Relaxed surfaces of Sc5O2 (C2/m)

Miller indices refer to the conventional cell with roughly a = 10.2 Å, b = 4.5 Å, c = 7.2 Å, beta = 135.0°. A slab's termination, or an adsorbate's site, needn't be the most stable one. Unless it was free, the lattice is the bulk crystal's, which may come from another functional.

A (40-3) slab (10 O and 25 Sc atoms), relaxed in r2SCAN:
35
Lattice="4.4359 0 0 -2.218 10.8216 0 0 0 25.1175" pbc="T T F"
Sc 0 4.211 7.545
Sc 0 0.048 7.578
O 2.218 8.739 7.62
O 0 2.144 7.693
Sc 0 8.757 7.704
Sc 2.218 6.565 7.928
Sc 2.218 2.108 7.955
Sc 2.218 8.739 9.917
Sc 0 2.218 10.009
O 2.218 2.177 10.146
Sc 2.218 4.344 10.059
O 2.218 6.511 10.134
Sc 0 6.541 10.165
Sc 2.218 0.014 10.323
Sc 2.218 2.228 12.353
Sc 2.218 6.594 12.371
O 0 6.563 12.502
O 2.218 0.043 12.615
Sc 0 8.714 12.559
Sc 0 0.013 12.747
Sc 0 4.378 12.765
Sc 0 6.592 14.795
O 0 0.095 14.984
Sc 2.218 0.065 14.952
O 0 4.429 14.972
Sc 0 2.262 15.059
Sc 2.218 4.388 15.109
Sc 2.218 8.689 15.201
Sc 0 0.041 17.19
Sc 0 4.498 17.162
O 2.218 4.462 17.425
Sc 0 8.671 17.413
Sc 2.218 6.558 17.54
O 2.218 8.689 17.498
Sc 2.218 2.395 17.572
